Relaxed point defects in Cu2HgSnSe2S2 (C2)

Each is one defect in a periodic cell, named by the atoms that it adds and removes. Nearby atoms may have rearranged, and its site needn't be the most stable one. Unless it was free, the lattice is the bulk crystal's, which may come from another functional.

One interstitial O atom (Cu12Hg6OS12Se12Sn6), loosely relaxed in HSE06:
49
Lattice="3.6998 -8.5722 5.1185 3.6998 8.5722 5.1185 -5.1469 0 10.2438" pbc="T T T"
S 0.464 1.356 1.949
Cu 1.596 2.83 3.626
Cu 1.27 -2.827 3.665
Se -0.538 -1.362 4.478
Hg 3.593 -5.724 5.075
Se 1.524 -4.211 5.69
Se 1.583 1.482 5.757
Cu -0.177 -0.066 6.545
S 4.329 -1.451 7.097
S -1.886 1.391 7.107
S 4.39 4.226 7.141
Sn 2.434 -2.85 7.623
Sn 2.405 2.916 7.676
S 0.449 -1.561 8.201
S 0.472 4.273 8.221
Cu -1.305 2.921 8.726
Cu 4.952 -0.018 8.79
Cu -1.377 -2.861 8.857
Se 3.329 -4.352 9.513
Se 3.235 1.527 9.643
Se -2.981 -1.165 9.803
Hg 1.158 -5.75 10.171
Hg 1.293 -0.184 10.178
Hg 1.181 5.603 10.352
Se -0.701 1.527 10.612
Se -0.92 -4.239 10.833
Se 5.264 -1.401 10.798
Cu 3.553 -2.974 11.569
Cu -2.482 0.376 11.706
Cu 3.424 2.898 11.701
S 1.841 -1.552 12.265
S 1.663 4.198 12.37
Sn -0.141 -8.476 12.833
Sn -0.166 -2.819 12.796
Sn 5.963 0.022 12.766
Sn -0.404 2.779 12.865
O -2.173 1.706 13.073
S -2.114 -1.484 13.298
S 4.053 1.378 13.325
S -2.058 4.527 13.393
Cu 2.392 -0.083 13.956
Se 0.601 -4.23 14.773
Se 0.7 1.482 14.785
Hg -1.429 0.05 15.283
Hg -1.347 5.824 15.48
Se 2.801 -1.365 16.009
Cu 0.957 -2.789 16.737
Cu 0.993 2.853 16.775
S 1.554 1.365 18.435

One interstitial O atom (Cu12Hg6OS12Se12Sn6, charge -1, atomic moments summing to 0.9 μB), loosely relaxed in HSE06:
49
Lattice="3.6998 -8.5722 5.1185 3.6998 8.5722 5.1185 -5.1469 0 10.2438" pbc="T T T"
S 0.515 1.375 1.95
Cu 1.241 -2.854 3.665
Cu 1.616 2.772 3.702
Se -0.542 -1.358 4.474
Hg 3.613 -5.725 5.095
Se 1.534 -4.209 5.701
Se 1.558 1.474 5.814
Cu -0.203 -0.07 6.561
S 4.307 -1.427 7.076
S -1.907 1.401 7.088
S 4.366 4.237 7.118
Sn 2.415 -2.824 7.636
Sn 2.389 2.934 7.693
S 0.426 -1.549 8.217
S 0.472 4.321 8.202
Cu -1.297 2.941 8.69
Cu -1.403 -2.876 8.834
Cu 4.962 -0.025 8.784
Se 3.3 -4.318 9.521
Se 3.256 1.538 9.635
Se -2.995 -1.197 9.752
Hg 1.156 -5.731 10.148
Hg 1.241 -0.101 10.177
Hg 1.173 5.591 10.374
Se -0.75 1.552 10.599
Se -0.927 -4.238 10.831
Se 5.279 -1.393 10.793
Cu 3.527 -2.94 11.546
Cu 3.429 2.895 11.688
Cu -2.438 0.278 11.812
S 1.823 -1.523 12.243
S 1.656 4.168 12.365
Sn 6.017 0.041 12.746
Sn -0.147 -8.489 12.814
Sn -0.156 -2.829 12.788
Sn -0.439 2.728 12.878
S -2.114 -1.538 13.321
S 4.087 1.373 13.303
O -2.077 1.562 13.276
S -2.081 4.5 13.34
Cu 2.417 -0.071 13.925
Se 0.611 -4.227 14.764
Se 0.773 1.512 14.796
Hg -1.399 0.112 15.263
Hg -1.347 5.796 15.385
Se 2.797 -1.354 15.976
Cu 0.935 -2.757 16.719
Cu 0.988 2.869 16.8
S 1.561 1.37 18.442

One interstitial O atom (Cu12Hg6OS12Se12Sn6, charge -2), loosely relaxed in HSE06:
49
Lattice="3.6998 -8.5722 5.1185 3.6998 8.5722 5.1185 -5.1469 0 10.2438" pbc="T T T"
S 0.671 1.275 1.982
Cu 1.037 3.059 3.393
Cu 1.269 -2.814 3.605
Se -0.516 -1.358 4.493
Hg 3.566 -5.553 5.161
Hg 3.589 0.048 5.151
Se 1.327 -4.157 5.629
Se 1.567 1.659 5.619
Cu -0.014 -0.009 6.505
O 4.184 -4.231 6.934
S -1.848 1.34 7.099
S 4.391 4.25 7.096
S 4.367 -1.245 7.155
Sn 2.693 -3.029 7.51
Sn 2.419 2.941 7.649
Sn 2.413 -8.533 7.656
S 0.601 -1.551 8.09
S 0.491 4.284 8.245
Cu -1.183 -2.813 8.745
Cu -1.216 2.821 8.748
Cu 5.011 0.134 8.847
Se -2.99 -1.353 9.611
Se 3.158 1.521 9.618
Se 3.083 -4.155 9.809
Hg 1.073 -0.105 10.051
Hg 1.08 -5.743 10.251
Hg 1.102 5.735 10.309
Se -1 -4.168 10.801
Se 5.316 -1.362 10.808
Se -0.924 1.512 10.845
Cu 3.51 -2.782 11.742
Cu -2.687 -0.03 11.651
Cu 3.487 2.779 11.689
S 1.788 -1.343 12.233
S 1.81 4.23 12.275
Sn -0.11 -2.761 12.743
Sn -0.137 -8.496 12.801
Sn -0.132 2.912 12.825
S -2.087 -1.462 13.346
S 4.136 1.347 13.346
S -2.04 4.244 13.355
Cu 2.426 -0.058 14.035
Se 0.731 -4.221 14.584
Se 0.643 1.479 14.767
Hg -1.402 5.715 15.308
Se 2.667 -1.419 16.049
Cu 0.653 -3.01 16.707
Cu 0.985 2.838 16.773
S 1.653 1.471 18.51
